Relaxed point defects in CdBe4Te5 (I-4)

Each is one defect in a periodic cell, named by the atoms that it adds and removes. Nearby atoms may have rearranged, and its site needn't be the most stable one. Unless it was free, the lattice is the bulk crystal's, which may come from another functional.

One interstitial H atom (Be20Cd5HTe25, charge +1), loosely relaxed in r2SCAN+rVV10:
51
Lattice="0 9.1571 -5.8306 9.1571 0 -5.8306 -4.5786 -4.5786 -8.7459" pbc="T T T"
Be 3.67 1.766 -17.491
Te 5.594 2.604 -16.235
Te 0.017 4.573 -16.036
Te 2.025 1.014 -15.83
Be 2.768 -1.004 -14.699
Be 0.894 2.794 -14.563
Cd 4.612 4.603 -14.576
Te 4.752 -0.266 -13.357
Te 1.036 -2.016 -13.312
Te -1.019 1.993 -13.301
Te 2.559 3.637 -12.954
Te -2.555 5.557 -12.956
Te 6.58 5.619 -12.929
H 3.826 0.859 -12.428
Be 1.784 -3.681 -11.672
Cd 0.029 0.002 -11.707
Be -1.747 3.659 -11.667
Be 7.372 3.707 -11.672
Be 1.748 5.55 -11.655
Be 5.544 -1.876 -11.607
Be 5.489 7.394 -11.643
Be 3.484 2.194 -11.309
Te 3.562 -2.567 -10.389
Te 5.608 2.601 -10.353
Te 3.567 6.582 -10.381
Te -0.002 4.597 -10.198
Te -1.974 -1.039 -10.059
Te 7.172 -1.022 -10.032
Te 1.929 1.031 -9.952
Te 7.163 8.132 -10.015
Be -2.704 0.959 -8.853
Be 6.332 0.876 -8.762
Be 2.815 8.248 -8.752
Be -0.888 -2.815 -8.747
Be 2.828 -0.905 -8.738
Be 0.876 2.856 -8.69
Cd 4.568 4.617 -8.701
Be -0.905 6.359 -8.73
Te 1.013 -1.968 -7.479
Te 8.156 1.93 -7.523
Te 1.03 7.153 -7.476
Te -1.027 2.018 -7.441
Te 4.583 0.002 -7.283
Te 2.581 3.562 -7.089
Cd 0.012 0.016 -5.824
Be 3.668 1.769 -5.824
Be 1.767 5.491 -5.841
Cd 0.002 9.123 -5.825
Te -0.001 4.582 -4.376
Te 2.013 1.012 -4.192
Be 0.913 2.798 -2.94

One interstitial H atom (Be20Cd5HTe25, charge -1), loosely relaxed in r2SCAN+rVV10:
51
Lattice="0 9.1571 -5.8306 9.1571 0 -5.8306 -4.5786 -4.5786 -8.7459" pbc="T T T"
Be 3.651 1.753 -17.487
Te 5.584 2.566 -16.222
Te 0.014 4.55 -16.034
Te 1.964 0.998 -15.87
Be 2.782 -0.933 -14.61
Cd 4.562 4.534 -14.55
Be 0.947 2.801 -14.542
Te 1.01 -2.017 -13.292
Te -0.952 2.01 -13.244
Te 4.543 -0.049 -13.146
Te 6.551 5.67 -13
Te 2.608 3.506 -12.893
Te -2.587 5.579 -12.948
Be 1.777 -3.687 -11.678
Be 5.479 -1.788 -11.676
Be -1.77 3.674 -11.656
Be 1.776 5.453 -11.673
Cd 0.093 0.002 -11.586
Be 3.684 1.682 -11.568
Be 5.462 7.382 -11.637
Te 3.579 -2.637 -10.399
Te 5.631 2.577 -10.447
Te 3.552 6.543 -10.369
Te -0.051 4.658 -10.2
Te -1.996 -1.068 -10.06
Te 7.12 -0.955 -10.056
Te 2.021 1.025 -9.967
Te 7.158 8.12 -10.031
Be 2.817 -0.916 -8.819
Be -2.879 0.831 -8.817
Be 6.26 0.961 -8.798
Cd 4.582 4.469 -8.804
Be -0.951 6.471 -8.779
Be -0.908 -2.834 -8.746
Be 2.81 8.227 -8.748
Be 0.491 3.443 -8.15
Te 1.042 -2.045 -7.499
Te -1.086 1.784 -7.506
Te 8.109 1.985 -7.504
Te 1.035 7.179 -7.447
Te 4.565 -0.023 -7.281
H -0.062 4.437 -7.274
Te 2.644 3.581 -7.035
Be -1.103 3.941 -6.416
Cd 0.043 -0.089 -5.825
Cd 9.14 0.017 -5.844
Be 3.672 1.741 -5.809
Be 1.866 5.523 -5.769
Te 0.063 4.597 -4.36
Te 1.993 0.983 -4.193
Be 0.9 2.774 -2.921

One interstitial H atom (Be20Cd5HTe25, atomic moments summing to 0.6 μB), loosely relaxed in r2SCAN+rVV10:
51
Lattice="0 9.1571 -5.8306 9.1571 0 -5.8306 -4.5786 -4.5786 -8.7459" pbc="T T T"
Be 3.682 1.767 -17.471
Te 5.613 2.587 -16.212
Te 0.023 4.568 -16.039
Te 2.042 1.023 -15.804
Be 2.848 -1.003 -14.687
Cd 4.575 4.589 -14.571
Be 0.918 2.816 -14.539
Te 4.794 -0.348 -13.381
Te 1.075 -2.019 -13.335
Te -0.995 1.968 -13.292
Te -2.531 5.514 -12.959
Te 2.531 3.688 -12.918
Te 6.565 5.618 -12.929
H 3.657 0.974 -12.314
Be 1.791 -3.674 -11.676
Be 5.547 -1.886 -11.662
Cd 0.109 -0.014 -11.707
Be -1.729 3.632 -11.663
Be 7.342 3.699 -11.652
Be 1.722 5.579 -11.662
Be 5.49 7.399 -11.64
Be 3.458 2.057 -11.427
Te 3.563 -2.551 -10.398
Te 5.562 2.606 -10.372
Te 3.562 6.587 -10.38
Te -0.003 4.592 -10.174
Te -1.914 -1.04 -10.109
Te 7.159 -1.035 -10.045
Te 7.178 8.131 -10.013
Te 1.896 1.071 -9.908
Be -0.886 -2.814 -8.757
Be 2.807 -0.876 -8.752
Be -2.72 0.885 -8.844
Be 6.321 0.887 -8.804
Be 2.819 8.253 -8.756
Cd 4.6 4.619 -8.698
Be -0.914 6.362 -8.727
Be 0.865 2.851 -8.644
Te 8.153 1.923 -7.56
Te 0.997 -1.933 -7.476
Te 1.031 7.159 -7.472
Te -1.066 2.031 -7.441
Te 4.586 0.002 -7.289
Te 2.597 3.581 -7.075
Cd -0.014 0.041 -5.828
Be 3.688 1.777 -5.825
Be 1.773 5.497 -5.827
Cd 0.009 9.149 -5.835
Te -0.003 4.582 -4.371
Te 2.014 1.01 -4.209
Be 0.933 2.797 -2.939
